Relaxed point defects in Ag2HgGeSe4 (I-42m)

Each is one defect in a periodic cell, named by the atoms that it adds and removes. Nearby atoms may have rearranged, and its site needn't be the most stable one. Unless it was free, the lattice is the bulk crystal's, which may come from another functional.

One interstitial Ge atom (Ag12Ge7Hg6Se24, charge +3, atomic moments summing to 0.7 μB), loosely relaxed in r2SCAN+rVV10:
49
Lattice="2.9444 -8.8332 -6.0259 2.9444 8.8332 -6.0259 8.8332 -2.9444 6.0259" pbc="T T T"
Ag 6.003 -2.827 -8.897
Se 7.256 -4.651 -7.545
Se 10.283 -1.226 -7.508
Se 7.117 1.223 -7.538
Se 4.405 4.594 -7.517
Se 4.431 -1.412 -7.418
Hg 8.767 -2.986 -6.169
Hg 3.512 2.617 -6.166
Ge 5.853 -5.855 -6.033
Hg 14.6 -2.908 -6.033
Ge 5.903 -0.164 -6.025
Ge 11.72 -0.025 -6.048
Hg 8.658 2.678 -5.995
Ge 5.819 5.78 -5.983
Se 4.585 -4.498 -4.569
Se 10.488 -4.309 -4.558
Se 7.392 -1.31 -4.594
Se 13.227 -1.152 -4.596
Se 10.458 1.35 -4.562
Se 7.329 4.577 -4.584
Se 4.501 7.227 -4.633
Se 7.303 -7.005 -4.487
Se 4.63 1.095 -4.429
Ag 5.853 -8.743 -3.222
Ag 6.219 -3.053 -3.175
Ag 5.909 2.974 -3.202
Ag 12.066 -2.832 -3.076
Ag 8.801 0.177 -2.951
Ag 3.033 -5.734 -2.881
Ag 9.02 -5.649 -2.93
Ag 8.733 6.009 -2.881
Ag 3.016 -0.063 -2.709
Se 10.093 -7.55 -1.528
Se 4.318 -1.959 -1.547
Se 10.183 4.338 -1.549
Se 10.154 -1.658 -1.382
Se 1.582 1.606 -1.422
Se 7.404 -4.431 -1.345
Se 7.364 1.672 -1.245
Hg 11.641 -6.082 -0.006
Ge 8.815 -3.183 0.048
Hg 4.983 -0.08 0.01
Ge 8.816 0.039 0.023
Ge 8.824 3.201 0.01
Se 10.252 1.697 1.309
Se 7.464 -1.622 1.364
Se 10.349 -4.237 1.478
Ag 8.847 -5.78 2.84
Ag 8.928 0.086 3.017

Se in place of one Ag atom (Ag11Ge6Hg6Se25, charge +1), loosely relaxed in r2SCAN+rVV10:
48
Lattice="2.9444 -8.8332 -6.0259 2.9444 8.8332 -6.0259 8.8332 -2.9444 6.0259" pbc="T T T"
Ag 6.015 -2.759 -8.929
Se 6.346 3.142 -8.253
Se 7.198 -4.663 -7.631
Se 10.291 -1.352 -7.571
Se 4.39 -1.334 -7.52
Se 4.606 4.334 -7.113
Se 7.347 1.34 -6.994
Ge 5.787 -5.908 -6.153
Hg 8.71 -3.087 -6.149
Ge 5.702 -0.162 -5.956
Hg 9.054 3.178 -5.513
Se 4.504 -4.48 -4.803
Se 13.289 -1.012 -4.757
Se 10.611 -4.421 -4.695
Se 4.465 7.384 -4.669
Se 7.159 -7.133 -4.621
Se 7.25 -1.34 -4.606
Se 10.492 1.232 -4.494
Se 4.522 1.341 -4.548
Se 7.305 4.764 -4.353
Ag 8.818 -5.598 -3.267
Ag 12.143 -2.759 -3.302
Ag 5.9 -3.005 -3.14
Ag 6.036 2.896 -3.08
Ag 5.742 -8.634 -3.009
Ag 2.93 -0.019 -2.994
Ag 8.842 -0.069 -2.908
Se 9.906 -7.481 -1.71
Se 10.14 -1.897 -1.609
Se 10.28 4.025 -1.623
Se 7.376 -4.37 -1.46
Se 4.272 -1.687 -1.497
Se 1.505 1.565 -1.538
Se 7.436 1.503 -1.411
Hg 11.516 -6.07 -0.165
Hg 11.451 5.914 -0.176
Ge 8.73 -8.867 -0.144
Ge 8.836 2.878 -0.076
Ge 8.751 -3.056 -0.04
Ge 3.001 -2.836 0.142
Hg 5.747 -0.084 0.062
Hg 11.279 -0.395 0.194
Se 10.174 -4.325 1.413
Se 7.589 -1.549 1.401
Se 10.295 1.713 1.436
Ag 9.209 -6.184 3.009
Ag 8.886 0.176 2.995
Ag 6.2 -2.784 3.22

Se in place of one Hg atom (Ag12Ge6Hg5Se25, charge +1, atomic moments summing to 0.7 μB), loosely relaxed in r2SCAN+rVV10:
48
Lattice="2.9444 -8.8332 -6.0259 2.9444 8.8332 -6.0259 8.8332 -2.9444 6.0259" pbc="T T T"
Ag 5.825 -2.884 -8.878
Se 10.363 -1.299 -7.573
Se 7.162 1.307 -7.569
Se 7.304 -4.535 -7.518
Se 4.574 4.392 -7.523
Se 4.441 -1.327 -7.408
Ge 5.914 -5.835 -6.063
Hg 8.886 -2.995 -6.051
Ge 5.884 -0.023 -6.042
Hg 8.727 2.778 -6.017
Se 13.016 -1.375 -4.759
Se 4.57 6.928 -4.683
Se 7.231 -7.2 -4.587
Se 4.641 -4.475 -4.554
Se 7.364 -1.237 -4.632
Se 10.488 1.41 -4.558
Se 7.429 4.667 -4.602
Se 10.534 -4.468 -4.509
Se 4.597 1.343 -4.55
Ag 2.917 -5.953 -3.252
Ag 5.752 -8.885 -3.227
Ag 5.994 3.066 -3.182
Ag 6.122 -2.878 -3.086
Ag 8.806 -5.747 -3.044
Ag 8.759 0.249 -2.958
Ag 11.823 -2.747 -2.891
Ag 2.928 0.312 -2.772
Se 4.276 -1.652 -1.629
Se 10.113 -7.447 -1.505
Se 10.027 -1.533 -1.486
Se 7.434 -4.305 -1.381
Se 7.301 1.632 -1.367
Se 1.466 1.689 -1.257
Se 10.249 4.034 -1.335
Ge 3.059 -3.103 -0.163
Ge 8.745 -8.801 -0.072
Ge 8.802 -2.938 0.011
Hg 5.727 -0.158 0.044
Hg 11.734 -0.138 -0.001
Hg 11.68 -5.998 0.089
Ge 8.712 2.804 0.129
Se 11.507 5.281 0.251
Se 10.329 -4.074 1.446
Se 7.491 -1.565 1.472
Se 10.234 1.582 1.486
Ag 9.18 -5.883 2.836
Ag 8.882 0.035 3.045
Ag 6.137 -2.901 3.263

Ag in place of one Se atom (Ag13Ge6Hg6Se23, charge +1), loosely relaxed in r2SCAN+rVV10:
48
Lattice="2.9444 -8.8332 -6.0259 2.9444 8.8332 -6.0259 8.8332 -2.9444 6.0259" pbc="T T T"
Ag 5.964 -2.899 -8.817
Se 7.229 -4.748 -7.593
Se 4.553 -1.225 -7.506
Se 10.28 -1.319 -7.381
Se 4.538 4.36 -7.193
Ag 6.556 2.618 -6.497
Hg 3.045 -3.012 -6.22
Ge 5.977 0.19 -6.135
Ge 5.846 -5.929 -6.039
Hg 8.627 -3.166 -6.016
Ge 11.8 -0.056 -6.044
Ge 5.923 5.901 -5.977
Se 10.595 -4.411 -4.665
Se 7.261 -1.291 -4.701
Se 7.338 -7.061 -4.566
Se 4.662 -4.444 -4.592
Se 13.144 -1.35 -4.562
Se 7.375 4.546 -4.626
Se 4.547 7.197 -4.527
Se 4.396 0.986 -4.375
Se 10.502 1.182 -4.448
Ag 5.856 2.843 -3.446
Ag 6.264 -8.981 -3.34
Ag 2.742 -5.469 -3.236
Ag 9.07 -5.692 -3.034
Ag 5.9 -2.692 -3.036
Ag 11.721 -2.783 -2.9
Ag 8.609 0.055 -2.95
Ag 2.506 -0.103 -2.787
Ag 8.84 5.939 -2.74
Se 7.472 -4.216 -1.572
Se 10.259 4.127 -1.555
Se 10.133 -7.519 -1.496
Se 7.342 1.718 -1.465
Se 4.2 -1.561 -1.442
Se 10.033 -1.545 -1.4
Se 1.373 1.696 -1.375
Ge 8.779 -2.971 0.021
Hg 5.868 0 0.002
Ge 8.839 2.907 -0.048
Hg 11.699 5.758 -0.019
Hg 6.415 -5.92 0.06
Hg 11.535 -0.355 0.491
Se 10.177 -4.36 1.333
Se 7.397 -1.68 1.472
Se 10.24 1.726 1.495
Ag 8.79 0.049 2.807
Ag 9.123 -6.072 3.004

Ag in place of one Se atom (Ag13Ge6Hg6Se23, charge +3), relaxed in r2SCAN+rVV10:
48
Lattice="2.9444 -8.8332 -6.0259 2.9444 8.8332 -6.0259 8.8332 -2.9444 6.0259" pbc="T T T"
Ag 5.943 -2.666 -8.955
Se 7.137 -4.578 -7.675
Se 4.361 -1.292 -7.51
Se 10.329 -1.291 -7.541
Se 4.683 4.192 -7.289
Hg 9.032 -3.394 -6.405
Ge 5.894 -5.835 -6.033
Hg 2.925 -3.168 -5.981
Ag 6.207 2.364 -5.868
Ge 5.479 -0.161 -5.822
Se 7.364 -1.248 -5.046
Se 10.693 -4.391 -4.666
Se 13.212 -1.33 -4.696
Se 4.614 7.201 -4.683
Se 7.425 -6.976 -4.625
Se 4.848 -4.278 -4.524
Se 10.398 1.088 -4.464
Se 7.291 4.441 -4.53
Se 4.183 1.049 -4.263
Ag 6.343 -8.98 -3.558
Ag 2.741 -5.335 -3.536
Ag 9.037 -5.531 -3.06
Ag 12.081 2.542 -3.102
Ag 5.804 2.741 -3.069
Ag 11.795 -2.614 -2.98
Ag 6.245 -2.451 -3.05
Ag 8.464 -0.188 -2.978
Ag 8.879 5.823 -2.744
Ag 2.445 -0.122 -2.533
Se 10.337 4.034 -1.601
Se 10.044 -7.396 -1.483
Se 7.493 -4.171 -1.474
Se 4.28 -1.641 -1.494
Se 10.065 -1.557 -1.408
Se 7.447 1.591 -1.397
Se 1.375 1.881 -1.398
Ge 8.827 -8.881 -0.066
Ge 8.909 2.9 -0.055
Ge 3.029 -3.032 -0.022
Ge 8.838 -2.957 0.082
Hg 5.84 -0.058 0.054
Hg 11.439 -0.112 0.29
Hg 6.457 -5.703 0.352
Se 10.195 -4.342 1.488
Se 7.399 -1.706 1.508
Se 10.211 1.757 1.589
Ag 8.602 0.139 2.815
Hg 8.816 -3.056 5.818

Ag in place of one Se atom (Ag13Ge6Hg6Se23, charge -1), loosely relaxed in r2SCAN+rVV10:
48
Lattice="2.9444 -8.8332 -6.0259 2.9444 8.8332 -6.0259 8.8332 -2.9444 6.0259" pbc="T T T"
Ag 5.962 -2.73 -8.745
Se 7.226 -4.644 -7.545
Se 10.392 -1.455 -7.374
Se 4.407 -1.291 -7.332
Se 4.491 4.393 -7.183
Ag 6.431 2.658 -6.534
Ge 5.877 -5.899 -6.012
Ge 11.767 -0.033 -5.995
Ge 5.803 0.235 -6.009
Hg 14.57 -3.082 -5.918
Hg 8.503 -2.955 -5.929
Ge 5.905 5.872 -5.885
Se 10.474 1.474 -4.789
Se 7.513 -7.065 -4.716
Se 7.407 4.529 -4.692
Se 4.726 -4.351 -4.611
Se 10.471 -4.378 -4.634
Se 13.161 -1.299 -4.497
Se 7.17 -1.185 -4.507
Se 4.585 7.287 -4.474
Se 4.35 1.231 -4.243
Ag 6.513 -9.011 -3.404
Ag 2.827 -5.381 -3.232
Ag 8.95 0.242 -3.153
Ag 6.022 2.959 -3.203
Ag 11.97 2.715 -3.032
Ag 8.938 -5.565 -2.884
Ag 11.765 -2.82 -2.883
Ag 8.912 5.889 -2.906
Ag 6.197 -2.921 -2.843
Ag 2.658 -0.002 -2.68
Se 10.109 -7.605 -1.555
Hg 5.826 -7.029 -1.557
Se 4.189 -1.724 -1.49
Se 10.244 4.142 -1.491
Se 10.02 -1.535 -1.419
Se 7.482 1.596 -1.44
Se 1.373 1.686 -1.27
Se 7.374 -4.435 -1.169
Hg 11.632 -6.008 -0.079
Hg 5.876 -0.186 -0.115
Ge 8.785 -3.015 0.019
Ge 8.786 2.957 0.015
Hg 11.462 -0.296 0.403
Se 10.206 -4.275 1.478
Se 7.513 -1.594 1.489
Se 10.282 1.833 1.514
Ag 8.958 0.091 2.849

Ag in place of one Se atom (Ag13Ge6Hg6Se23, charge -3), loosely relaxed in r2SCAN+rVV10:
48
Lattice="2.9444 -8.8332 -6.0259 2.9444 8.8332 -6.0259 8.8332 -2.9444 6.0259" pbc="T T T"
Hg 5.748 -0.013 -11.372
Ag 5.942 -2.608 -8.884
Ag 6.27 0.413 -8.656
Se 7.253 -4.554 -7.602
Se 10.248 -1.312 -7.535
Se 4.649 4.447 -7.449
Se 4.342 -1.45 -7.183
Ge 5.936 -5.881 -6.09
Hg 8.608 -2.872 -5.988
Ge 5.927 0.099 -5.998
Ge 11.417 0.176 -6.001
Ge 6.149 5.619 -5.885
Hg 3.1 2.881 -5.843
Se 10.017 1.733 -4.888
Se 7.695 4.138 -4.857
Se 4.713 -4.332 -4.776
Se 7.487 -7.016 -4.67
Se 10.585 -4.308 -4.611
Se 12.908 -0.914 -4.518
Se 4.84 7.105 -4.547
Se 7.251 -1.253 -4.407
Se 4.601 1.308 -4.314
Ag 6.051 -8.579 -3.196
Ag 3.216 -5.663 -3.138
Ag 9.049 -5.55 -2.961
Ag 9.097 0.17 -3.011
Ag 11.576 2.647 -2.969
Ag 6.168 3.099 -3.038
Ag 8.657 5.705 -2.951
Ag 6.085 -3.066 -2.885
Ag 12.043 -2.785 -2.882
Ag 2.896 -0.031 -2.828
Se 9.977 -7.652 -1.589
Se 4.348 -1.72 -1.422
Hg 5.242 -6.537 -1.33
Se 10.226 -1.534 -1.315
Se 1.523 1.536 -1.258
Se 7.579 1.616 -1.343
Se 10.288 4.336 -1.323
Se 7.542 -4.37 -1.219
Hg 11.331 -5.997 -0.099
Hg 5.932 -0.121 0.003
Ge 8.849 -2.936 0.095
Ge 8.907 3.005 0.076
Se 10.092 -4.307 1.62
Se 7.506 -1.636 1.594
Se 10.301 1.742 1.552
Ag 9.03 -0.002 3.001

Ag in place of one Se atom (Ag13Ge6Hg6Se23, charge +2, atomic moments summing to 0.7 μB), relaxed in r2SCAN+rVV10:
48
Lattice="2.9444 -8.8332 -6.0259 2.9444 8.8332 -6.0259 8.8332 -2.9444 6.0259" pbc="T T T"
Ag 5.949 -2.825 -8.861
Se 7.211 -4.693 -7.639
Se 4.469 -1.263 -7.508
Se 10.305 -1.307 -7.455
Se 4.616 4.281 -7.226
Hg 8.831 -3.268 -6.166
Ag 6.503 2.507 -6.224
Ge 11.776 -0.052 -6.051
Ge 5.862 -5.877 -6.046
Ge 5.82 0.07 -6.049
Se 7.28 -1.387 -4.825
Se 10.702 -4.39 -4.667
Se 7.334 -7.03 -4.572
Se 4.734 -4.349 -4.575
Se 13.18 -1.344 -4.629
Se 7.344 4.509 -4.57
Se 4.555 7.182 -4.589
Se 10.423 1.14 -4.446
Se 4.295 0.953 -4.326
Ag 6.264 -8.997 -3.425
Ag 2.733 -5.404 -3.373
Ag 5.817 2.762 -3.351
Ag 9.069 -5.619 -3.123
Ag 5.985 -2.6 -2.976
Ag 8.481 -0.06 -2.984
Ag 11.768 -2.663 -2.898
Ag 2.431 -0.131 -2.711
Ag 8.872 5.882 -2.718
Se 10.318 4.079 -1.579
Se 10.054 -7.448 -1.489
Se 7.527 -4.185 -1.545
Se 4.207 -1.555 -1.434
Se 10.056 -1.488 -1.397
Se 7.367 1.681 -1.442
Se 1.365 1.789 -1.396
Hg 11.822 -6.018 -0.125
Ge 8.887 2.892 -0.068
Hg 11.747 5.766 -0.117
Ge 2.995 -2.971 0.024
Ge 8.82 -2.921 0.029
Hg 5.867 0.013 0.049
Hg 6.493 -5.754 0.227
Hg 11.543 -0.273 0.471
Se 10.158 -4.364 1.379
Se 7.381 -1.695 1.479
Se 10.217 1.724 1.54
Ag 8.657 0.101 2.814
Ag 9.139 -6.211 2.976

Ag in place of one Se atom (Ag13Ge6Hg6Se23, charge -2, atomic moments summing to 0.7 μB), relaxed in r2SCAN+rVV10:
48
Lattice="2.9444 -8.8332 -6.0259 2.9444 8.8332 -6.0259 8.8332 -2.9444 6.0259" pbc="T T T"
Hg 5.78 -0.03 -11.788
Ag 5.952 -2.609 -8.849
Ag 6.2 0.307 -8.667
Se 7.28 -4.521 -7.548
Se 10.228 -1.315 -7.541
Se 4.622 4.367 -7.487
Hg 8.051 2.159 -7.153
Se 4.444 -1.381 -7.123
Ge 5.943 -5.837 -6.059
Ge 11.544 0.065 -6.043
Ge 5.987 5.691 -5.957
Hg 8.647 -2.898 -5.904
Ge 6.029 0.147 -5.871
Hg 3.015 2.771 -5.882
Se 10.187 1.605 -4.895
Se 7.543 4.286 -4.873
Se 7.461 -7.024 -4.653
Se 4.721 -4.311 -4.708
Se 10.616 -4.327 -4.57
Se 13.078 -1.09 -4.543
Se 4.711 7.266 -4.537
Se 7.274 -1.308 -4.296
Se 4.582 1.362 -4.273
Ag 5.985 -8.49 -3.121
Ag 3.295 -5.777 -3.106
Ag 8.984 -5.512 -2.956
Ag 9.072 0.237 -3.01
Ag 11.69 2.701 -2.986
Ag 6.179 3.123 -3.027
Ag 8.674 5.825 -3.019
Ag 2.853 0.043 -2.856
Ag 12.086 -2.792 -2.816
Ag 6.094 -3.037 -2.75
Se 10.018 -7.625 -1.609
Se 4.251 -1.684 -1.451
Se 10.172 -1.582 -1.372
Se 10.22 4.316 -1.427
Se 1.517 1.644 -1.303
Se 7.552 1.618 -1.337
Se 7.49 -4.458 -1.16
Hg 11.445 -6.071 -0.057
Hg 5.869 -0.156 -0.004
Ge 8.84 -2.992 0.059
Ge 8.891 2.994 0.068
Se 10.358 1.762 1.492
Se 10.16 -4.316 1.572
Se 7.539 -1.62 1.554
Ag 9.016 0.086 2.931

Ag in place of one Hg atom (Ag13Ge6Hg5Se24, charge -1), relaxed in r2SCAN+rVV10:
48
Lattice="2.9444 -8.8332 -6.0259 2.9444 8.8332 -6.0259 8.8332 -2.9444 6.0259" pbc="T T T"
Ag 5.931 -2.8 -9.042
Se 7.156 -4.597 -7.539
Se 7.163 1.263 -7.537
Se 4.467 -1.382 -7.427
Se 10.36 -1.366 -7.416
Se 4.497 4.49 -7.427
Ge 5.852 -5.951 -6.052
Hg 8.759 -3.105 -6.044
Ge 5.857 -0.054 -6.025
Ge 11.763 -0.059 -5.995
Hg 8.721 2.775 -6.004
Ge 5.853 5.839 -5.997
Se 7.294 -7.173 -4.587
Se 4.631 -4.504 -4.582
Se 10.513 -4.516 -4.581
Se 7.313 -1.291 -4.602
Se 13.218 -1.298 -4.635
Se 4.604 1.381 -4.584
Se 10.51 1.394 -4.566
Se 7.337 4.604 -4.59
Se 4.588 7.265 -4.625
Ag 5.97 -8.819 -3.069
Ag 11.909 -2.846 -3.056
Ag 2.982 -5.779 -3.015
Ag 8.869 -5.75 -2.997
Ag 5.995 -2.862 -3.015
Ag 8.87 0.144 -2.986
Ag 2.951 0.185 -2.964
Ag 6 3.027 -3.038
Se 10.091 -7.558 -1.51
Se 4.192 -1.668 -1.51
Se 10.103 -1.675 -1.509
Se 10.116 4.214 -1.489
Se 7.416 -4.328 -1.391
Se 7.391 1.549 -1.388
Se 1.491 1.524 -1.319
Hg 11.677 -6.062 -0.007
Ge 8.801 -2.993 0.009
Hg 5.762 -0.156 0.005
Hg 11.668 -0.123 -0.011
Ge 8.816 2.902 -0.034
Ag 11.643 5.711 0.016
Se 10.263 -4.23 1.431
Se 10.228 1.644 1.432
Se 7.556 -1.56 1.456
Ag 8.947 -5.804 3.025
Ag 8.982 0.041 3.039
Ag 5.954 -2.826 3.087

Hg in place of one Se atom (Ag12Ge6Hg7Se23, charge +2), relaxed in r2SCAN+rVV10:
48
Lattice="2.9444 -8.8332 -6.0259 2.9444 8.8332 -6.0259 8.8332 -2.9444 6.0259" pbc="T T T"
Ag 5.856 -2.833 -8.956
Se 7.168 -4.623 -7.602
Hg 7.271 1.4 -7.597
Se 4.451 -1.338 -7.444
Se 10.21 -1.274 -7.399
Se 4.599 4.323 -7.375
Ge 5.87 -5.904 -6.068
Hg 8.739 -3.204 -6.075
Ge 11.733 -0.003 -6.068
Ge 5.886 5.827 -6.038
Ge 5.734 -0.157 -5.879
Se 7.335 -7.082 -4.606
Se 4.71 -4.378 -4.638
Se 10.571 -4.446 -4.628
Se 7.317 -1.345 -4.636
Se 13.134 -1.303 -4.629
Se 4.539 7.179 -4.595
Se 4.49 1.262 -4.496
Se 10.493 1.337 -4.516
Se 7.243 4.585 -4.503
Ag 6.147 -8.913 -3.347
Ag 2.885 -5.544 -3.336
Ag 5.935 2.879 -3.06
Ag 9.008 -5.745 -3.049
Ag 11.849 -2.824 -2.991
Ag 8.78 0.074 -2.99
Ag 6.011 -2.82 -2.924
Ag 2.791 0.03 -2.883
Ag 8.749 6.024 -2.817
Se 10.133 -7.575 -1.551
Se 10.146 4.209 -1.55
Se 7.536 -4.3 -1.486
Se 4.227 -1.635 -1.462
Se 10.083 -1.633 -1.474
Se 1.471 1.64 -1.389
Se 7.415 1.563 -1.383
Hg 11.694 5.762 -0.053
Hg 11.625 -6.051 -0.016
Ge 8.825 -2.974 0.033
Hg 5.844 -0.12 0.047
Ge 8.833 2.903 -0.029
Hg 11.636 -0.16 0.056
Hg 6.106 -5.684 0.269
Se 10.213 -4.302 1.447
Se 10.262 1.671 1.423
Se 7.48 -1.666 1.501
Ag 8.913 0.028 2.861
Ag 9.034 -5.975 3.122

Hg in place of one Se atom (Ag12Ge6Hg7Se23, charge -2), relaxed in r2SCAN+rVV10:
48
Lattice="2.9444 -8.8332 -6.0259 2.9444 8.8332 -6.0259 8.8332 -2.9444 6.0259" pbc="T T T"
Ag 5.933 -2.546 -8.86
Hg 6.347 0.475 -8.801
Se 7.223 -4.539 -7.582
Se 10.196 -1.355 -7.466
Se 4.6 4.353 -7.392
Hg 8.224 2.318 -7.232
Se 4.314 -1.446 -7.149
Ge 5.922 -5.86 -6.059
Ge 5.944 0.084 -5.981
Ge 11.505 0.07 -6.022
Hg 8.561 -2.972 -5.881
Ge 6.045 5.662 -5.949
Hg 14.613 -3.03 -5.827
Hg 2.932 2.756 -5.799
Se 10.222 1.602 -4.812
Se 7.577 4.332 -4.784
Se 7.487 -7.014 -4.68
Se 4.71 -4.324 -4.735
Se 10.595 -4.316 -4.581
Se 13.045 -1.091 -4.615
Se 4.773 7.185 -4.596
Se 7.214 -1.296 -4.354
Se 4.618 1.36 -4.325
Ag 6.194 -8.596 -3.154
Ag 3.182 -5.573 -3.114
Ag 9.011 0.187 -3.031
Ag 11.759 2.675 -2.969
Ag 6.164 3.122 -3.01
Ag 8.698 5.872 -2.954
Ag 8.986 -5.489 -2.941
Ag 6.16 -3.117 -2.802
Ag 12.072 -2.753 -2.836
Ag 2.962 0.05 -2.825
Se 9.971 -7.639 -1.595
Se 4.305 -1.751 -1.469
Se 10.152 -1.568 -1.359
Se 10.205 4.264 -1.437
Se 1.529 1.591 -1.31
Se 7.528 1.598 -1.341
Se 7.524 -4.444 -1.11
Hg 11.344 -6.017 -0.076
Hg 5.869 -0.189 -0.01
Ge 8.853 -2.966 0.115
Ge 8.854 2.977 0.073
Se 10.328 1.784 1.527
Se 10.158 -4.272 1.648
Se 7.541 -1.586 1.588
Ag 9.026 0.094 2.987

Hg in place of one Se atom (Ag12Ge6Hg7Se23, charge +1, atomic moments summing to 0.7 μB), relaxed in r2SCAN+rVV10:
48
Lattice="2.9444 -8.8332 -6.0259 2.9444 8.8332 -6.0259 8.8332 -2.9444 6.0259" pbc="T T T"
Ag 5.86 -2.834 -8.904
Hg 7.401 1.552 -7.71
Se 7.186 -4.637 -7.588
Se 4.409 -1.372 -7.419
Se 10.198 -1.3 -7.404
Se 4.602 4.303 -7.362
Ge 5.868 -5.909 -6.069
Ge 11.714 -0.028 -6.075
Hg 8.652 -3.144 -5.983
Ge 5.838 -0.038 -6.037
Ge 5.881 5.812 -6.03
Se 4.713 -4.372 -4.658
Se 7.366 -7.084 -4.634
Se 10.564 -4.437 -4.649
Se 7.238 -1.352 -4.595
Se 13.096 -1.327 -4.607
Se 4.533 7.163 -4.574
Se 4.508 1.216 -4.468
Se 10.5 1.33 -4.524
Se 7.27 4.581 -4.518
Ag 6.168 -8.916 -3.374
Ag 2.862 -5.535 -3.376
Ag 5.932 2.89 -3.095
Ag 9.024 -5.736 -3.046
Ag 8.776 0.056 -3.035
Ag 5.976 -2.839 -2.879
Ag 11.815 -2.84 -2.936
Ag 2.782 0.037 -2.884
Ag 11.968 2.836 -2.879
Ag 8.761 6.01 -2.811
Se 10.114 -7.596 -1.55
Se 7.554 -4.294 -1.479
Se 4.201 -1.628 -1.451
Se 10.157 4.206 -1.535
Se 10.083 -1.59 -1.439
Se 1.452 1.634 -1.38
Se 7.428 1.567 -1.414
Hg 11.622 -6.033 -0.049
Ge 8.835 -2.973 0.038
Hg 5.865 -0.12 0.019
Ge 8.825 2.896 -0.028
Hg 11.691 5.768 -0.014
Hg 6.09 -5.732 0.2
Hg 11.684 -0.218 0.158
Se 10.276 1.683 1.42
Se 10.187 -4.316 1.463
Se 7.478 -1.665 1.504
Ag 8.917 0.046 2.85

Hg in place of one Se atom (Ag12Ge6Hg7Se23, charge -1, atomic moments summing to 0.7 μB), loosely relaxed in r2SCAN+rVV10:
48
Lattice="2.9444 -8.8332 -6.0259 2.9444 8.8332 -6.0259 8.8332 -2.9444 6.0259" pbc="T T T"
Ag 5.973 -2.552 -8.893
Hg 6.345 0.454 -8.822
Se 7.232 -4.515 -7.561
Se 10.231 -1.33 -7.486
Se 4.567 4.357 -7.423
Se 4.449 -1.366 -7.126
Hg 8.021 2.101 -6.826
Ge 5.931 -5.856 -6.063
Ge 11.569 0.079 -6.06
Ge 6 5.677 -5.987
Hg 8.634 -2.975 -5.896
Hg 14.601 -3.014 -5.889
Hg 2.897 2.752 -5.859
Ge 5.971 0.107 -5.821
Se 10.255 1.597 -4.845
Se 7.522 4.339 -4.804
Se 7.463 -7.015 -4.658
Se 4.714 -4.352 -4.675
Se 10.631 -4.313 -4.571
Se 13.081 -1.07 -4.615
Se 4.775 7.224 -4.628
Se 7.274 -1.302 -4.322
Se 4.546 1.346 -4.292
Ag 6.156 -8.539 -3.093
Ag 3.258 -5.63 -3.004
Ag 8.986 -5.487 -2.973
Ag 9.039 0.243 -3.018
Ag 11.786 2.762 -3.001
Ag 6.124 3.1 -3.03
Ag 8.708 5.885 -2.991
Ag 6.123 -3.065 -2.788
Ag 12.09 -2.751 -2.839
Ag 2.852 0.025 -2.813
Se 10.025 -7.59 -1.617
Se 4.27 -1.726 -1.484
Se 10.185 4.268 -1.468
Se 10.13 -1.61 -1.403
Se 1.51 1.639 -1.327
Se 7.514 1.607 -1.345
Se 7.457 -4.494 -1.167
Hg 11.466 -6.092 -0.019
Ge 8.808 -3.013 0.043
Hg 5.86 -0.18 -0.01
Ge 8.861 2.973 0.063
Se 10.192 -4.291 1.545
Se 7.545 -1.618 1.542
Se 10.346 1.783 1.509
Ag 9.003 0.093 2.925

Hg in place of one Ag atom (Ag11Ge6Hg7Se24, charge +1), relaxed in r2SCAN+rVV10:
48
Lattice="2.9444 -8.8332 -6.0259 2.9444 8.8332 -6.0259 8.8332 -2.9444 6.0259" pbc="T T T"
Ag 5.917 -2.827 -8.992
Se 7.137 -4.618 -7.514
Se 7.215 1.234 -7.516
Se 4.462 -1.386 -7.425
Se 10.359 -1.389 -7.412
Se 4.438 4.511 -7.398
Ge 5.862 -5.969 -6.015
Hg 8.735 -3.115 -6.026
Ge 5.821 -0.055 -6.01
Ge 11.741 -0.035 -6.036
Hg 8.769 2.828 -5.999
Ge 5.906 5.84 -6.025
Se 7.317 -7.174 -4.581
Se 10.52 -4.492 -4.582
Se 4.642 -4.437 -4.591
Se 7.303 -1.285 -4.621
Se 13.178 -1.346 -4.623
Se 4.616 1.413 -4.578
Se 10.493 1.355 -4.563
Se 7.324 4.598 -4.581
Se 4.612 7.216 -4.573
Ag 6.021 -8.815 -3.082
Hg 2.997 -5.762 -2.993
Ag 8.891 -5.739 -3.007
Ag 11.869 -2.873 -2.993
Ag 6.023 -2.809 -2.968
Ag 8.826 0.135 -2.984
Ag 2.971 0.185 -2.992
Ag 5.994 3.039 -3.009
Se 10.1 -7.554 -1.516
Se 10.064 -1.669 -1.523
Se 4.193 -1.631 -1.513
Se 10.1 4.197 -1.518
Se 7.426 -4.334 -1.408
Se 1.5 1.572 -1.383
Se 7.398 1.569 -1.388
Hg 11.727 5.668 -0.056
Hg 11.612 -5.997 -0.024
Ge 8.793 -2.997 0.005
Hg 5.802 -0.157 0.01
Hg 11.603 -0.216 0.04
Ge 8.798 2.885 0.005
Se 10.256 -4.207 1.446
Se 10.267 1.657 1.424
Se 7.559 -1.563 1.456
Ag 8.931 -5.828 2.957
Ag 8.946 0.084 2.985
Ag 5.943 -2.806 3.06
